Relaxed structures from a DFT study of the aqueous equilibrium [Fe(H2O)6]³⁺ + C3H5O3⁻ ⇌ [Fe(C3H5O3)(H2O)4]²⁺ + 2 H2O; ligand, in any protonation state: L-lactate

They can include metastable forms and fragments. Learned potentials proposed many of the starting structures.

A dissolved species (3 C, 1 Fe, 15 H and 8 O atoms, charge +2, sextet), relaxed in B3LYP-D4 in a continuum of water:
27
pbc="F F F"
Fe 1.001 -0.487 -0.249
O -0.174 0.833 -0.595
C -1.384 1.487 -0.418
C -2.558 0.659 -0.959
C -1.589 1.873 1.049
O -0.832 1.592 1.965
O -2.695 2.579 1.229
H -1.349 2.449 -0.966
H -2.35 0.4 -2.007
H -3.49 1.241 -0.918
H -2.685 -0.266 -0.379
O 0.812 -1.442 -2.107
O -0.465 -1.744 0.609
O 2.32 -2.111 0.213
O 1.496 0.338 1.593
O 2.71 0.447 -1.071
H -2.792 2.822 2.171
H -0.029 -1.313 -2.577
H 1.004 -2.395 -2.137
H -0.187 -2.441 1.227
H -1.181 -1.26 1.055
H 3.264 -1.88 0.228
H 2.161 -2.63 1.019
H 1.742 -0.272 2.307
H 0.678 0.828 1.877
H 3.205 -0.07 -1.73
H 3.367 0.764 -0.428

A dissolved species (3 C, 1 Fe, 13 H and 7 O atoms, charge +2, sextet), relaxed in B3LYP-D4 in a continuum of water:
24
pbc="F F F"
Fe 0.315 0.503 -0.705
O -1.227 -0.288 -0.074
C -1.364 -0.698 1.258
C -1.611 -2.205 1.367
C -0.101 -0.27 1.986
O 0.814 0.281 1.36
O -0.048 -0.508 3.265
H -2.205 -0.154 1.731
H -2.522 -2.455 0.805
H -0.761 -2.764 0.946
H -1.752 -2.495 2.418
O 1.25 -1.296 -1.207
O -0.347 2.462 -0.425
O -0.122 0.734 -2.716
O 2.254 1.314 -0.824
H 0.682 -2.024 -1.51
H -0.238 1.631 -3.075
H -1.305 2.616 -0.488
H 2.569 1.817 -0.054
H 2.443 1.864 -1.603
H 0.384 0.225 -3.373
H 0.797 -0.2 3.653
H 2.013 -1.264 -1.808
H 0.085 3.174 -0.928

A dissolved species (3 C, 1 Fe, 17 H and 9 O atoms, charge +2, sextet), relaxed in B3LYP-D4 in a continuum of water:
30
pbc="F F F"
Fe -0.75 0.037 0.91
O 0.856 0.46 -2.142
C 1.619 -0.751 -2.082
C 3.11 -0.459 -1.912
C 1.122 -1.635 -0.935
O 0.475 -1.071 0.044
O 1.392 -2.831 -0.938
H 1.45 -1.325 -3.007
H 3.684 -1.397 -1.904
H 3.293 0.085 -0.973
H 3.457 0.156 -2.756
O 0.365 1.797 0.161
O -2.127 1.36 1.722
O 0.567 0.748 2.46
O -2.492 -1.229 0.631
O -1.652 0.441 -1.095
O -0.784 -1.406 2.599
H 1.093 0.941 -2.951
H -0.216 2.55 -0.037
H 0.73 1.503 -0.709
H -2.981 1.453 1.264
H -1.821 2.26 1.929
H 0.801 1.686 2.37
H 0.318 0.6 3.387
H -3.1 -1.325 1.383
H -3.02 -0.913 -0.122
H -0.894 0.451 -1.727
H -2.052 1.325 -1.147
H -1.452 -1.202 3.276
H -0.991 -2.308 2.301

A dissolved species (3 C, 1 Fe, 15 H and 8 O atoms, charge +2, sextet), relaxed in B3LYP-D4 in a continuum of water:
27
pbc="F F F"
Fe 0.987 0.23 0.838
O -1.673 0.532 -1.071
C -2.163 -0.813 -0.991
C -2.055 -1.521 -2.34
C -1.401 -1.595 0.083
O -0.268 -1.116 0.518
O -1.849 -2.665 0.477
H -3.214 -0.789 -0.66
H -1.004 -1.581 -2.663
H -2.469 -2.538 -2.272
H -2.631 -0.96 -3.092
O 2.266 1.848 1.213
O 2.678 -0.918 0.486
O 1.194 -0.233 2.842
O -0.577 1.554 1.192
O 1.009 0.712 -1.179
H 1.502 0.469 3.442
H 1.396 1.572 -1.415
H -1.22 1.418 0.453
H 3.165 1.785 0.846
H 3.188 -0.728 -0.321
H -2.251 1.043 -1.661
H 0.057 0.727 -1.458
H 1.948 2.744 1.008
H 0.445 -0.674 3.28
H -0.385 2.506 1.235
H 3.322 -1.008 1.21

A dissolved species (3 C, 1 Fe, 15 H and 8 O atoms, charge +2, sextet), relaxed in B3LYP-D4 in a continuum of water:
27
pbc="F F F"
Fe 0.996 -0.491 -0.262
O -0.208 0.806 -0.585
C -1.414 1.465 -0.403
C -2.601 0.615 -0.879
C -1.586 1.901 1.054
O -0.832 1.614 1.971
O -2.663 2.652 1.224
H -1.395 2.404 -0.989
H -2.421 0.314 -1.921
H -3.531 1.197 -0.836
H -2.712 -0.286 -0.258
O 0.861 -1.397 -2.148
O -0.439 -1.813 0.545
O 2.351 -2.094 0.173
O 1.457 0.296 1.605
O 2.688 0.522 -1.033
H -2.746 2.919 2.161
H 0.025 -1.276 -2.629
H 1.082 -2.342 -2.206
H -0.141 -2.55 1.104
H -1.156 -1.375 1.036
H 3.292 -1.855 0.138
H 2.232 -2.582 1.005
H 1.682 -0.326 2.316
H 0.645 0.799 1.883
H 3.21 0.043 -1.699
H 3.324 0.837 -0.369

A dissolved species (3 C, 1 Fe, 13 H and 7 O atoms, charge +2, sextet), relaxed in B3LYP-D4 in a continuum of water:
24
pbc="F F F"
Fe -0.612 0.473 0.531
O 1.205 0.292 0.277
C 1.748 -0.19 -0.921
C 2.569 -1.464 -0.703
C 0.587 -0.411 -1.876
O -0.572 -0.201 -1.496
O 0.881 -0.817 -3.078
H 2.391 0.587 -1.378
H 3.377 -1.245 0.008
H 3.013 -1.799 -1.652
H 1.934 -2.265 -0.296
O -0.699 1.124 2.496
O -0.686 2.481 -0.035
O -0.886 -1.47 1.249
O -2.687 0.499 0.193
H 0.076 -0.934 -3.624
H -1.054 0.527 3.177
H -1.049 2.012 2.684
H -1.482 2.991 0.196
H 0.078 3.037 0.193
H -0.143 -1.868 1.734
H -1.69 -1.664 1.76
H -3.039 -0.169 -0.42
H -3.258 0.474 0.98

A dissolved species (3 C, 1 Fe, 15 H and 8 O atoms, charge +2, sextet), relaxed in B3LYP-D4 in a continuum of water:
27
pbc="F F F"
Fe -0.535 0.686 0.995
O 0.465 -1.72 -0.995
C 1.655 -1.116 -1.518
C 1.531 -0.861 -3.019
C 1.96 0.189 -0.776
O 1.03 0.713 -0.027
O 3.051 0.723 -0.929
H 2.51 -1.783 -1.317
H 2.465 -0.434 -3.412
H 0.701 -0.169 -3.227
H 1.341 -1.815 -3.534
O 0.352 1.558 2.644
O -1.202 2.584 0.479
O -0.068 -1.245 1.603
O -1.6 -0.022 -0.641
O -2.255 0.495 2.174
H 0.353 -2.596 -1.398
H -0.024 1.37 3.522
H 1.318 1.481 2.725
H -1.969 2.639 -0.116
H -1.363 3.213 1.204
H 0.194 -1.726 0.777
H -0.75 -1.779 2.044
H -1.041 -0.741 -1.031
H -2.476 -0.402 -0.456
H -2.966 1.136 2.002
H -2.68 -0.379 2.229

A dissolved species (3 C, 1 Fe, 13 H and 7 O atoms, charge +2, sextet), relaxed in B3LYP-D4 in a continuum of water:
24
pbc="F F F"
Fe 0.272 0.561 -0.7
O -1.24 -0.289 -0.073
C -1.371 -0.689 1.263
C -1.546 -2.205 1.388
C -0.137 -0.192 1.998
O 0.757 0.394 1.374
O -0.086 -0.413 3.28
H -2.242 -0.181 1.72
H -2.439 -2.505 0.822
H -0.666 -2.728 0.982
H -1.683 -2.489 2.441
O 1.284 -1.21 -1.154
O -0.469 2.496 -0.463
O -0.155 0.748 -2.719
O 2.151 1.504 -0.805
H 2.019 -1.181 -1.791
H -0.229 1.638 -3.103
H -0.02 3.222 -0.929
H 2.838 1.195 -0.19
H 2.569 1.537 -1.683
H 0.335 0.201 -3.357
H 0.739 -0.06 3.673
H 0.741 -1.982 -1.385
H -1.423 2.628 -0.589

A dissolved species with 12 outer waters (3 C, 1 Fe, 37 H and 19 O atoms, charge +2, sextet), relaxed in B3LYP-D4 in a continuum of water:
60
pbc="F F F"
Fe -0.609 0.098 -0.205
O -2.004 -1.135 0.133
C -2.51 -1.289 1.436
C -2.633 -2.755 1.849
C -1.61 -0.488 2.365
O -0.711 0.209 1.863
O -1.802 -0.536 3.64
H -3.508 -0.81 1.506
H -3.297 -3.274 1.144
H -1.649 -3.244 1.842
H -3.067 -2.831 2.856
O 0.909 -1.311 -0.083
O -1.968 1.711 -0.325
O -0.615 0.103 -2.241
O 0.898 1.552 0.079
H 0.638 -2.273 0
H -0.271 0.92 -2.699
H -2.642 1.502 -1.023
H 1.283 1.583 1.002
H 1.644 1.491 -0.574
H -0.294 -0.707 -2.734
H -1.101 0.07 4.116
H 1.574 -1.296 -0.841
H -1.546 2.563 -0.591
O 0.306 -3.897 0.049
H -0.453 -3.88 -0.58
H 1.009 -4.383 -0.409
O 0.012 0.932 4.699
H -0.328 1.754 5.087
H 0.628 1.212 3.974
O 2.594 1.419 -2.027
H 1.937 1.839 -2.631
H 3.405 1.945 -2.1
O -3.462 0.751 -2.353
H -2.618 0.37 -2.661
H -3.745 1.347 -3.064
O -1.745 -3.209 -1.605
H -2.571 -3.667 -1.816
H -1.98 -2.464 -0.994
O 0.088 -2.189 -3.364
H -0.588 -2.68 -2.832
H -0.165 -2.304 -4.293
O -0.349 3.773 -1.033
H -0.329 4.698 -0.741
H 0.292 3.283 -0.475
O 2.552 -1.067 2.179
H 2.218 -1.69 2.842
H 1.962 -1.184 1.4
O 0.35 2.365 -3.268
H 0.05 3.054 -2.629
H 0.141 2.69 -4.156
O 1.803 1.516 2.623
H 2.163 0.595 2.564
H 2.566 2.095 2.856
O 2.525 -1.333 -2.153
H 2.612 -0.359 -2.274
H 1.826 -1.624 -2.772
O 3.908 3.169 3.338
H 4.637 3.173 2.698
H 3.638 4.099 3.404
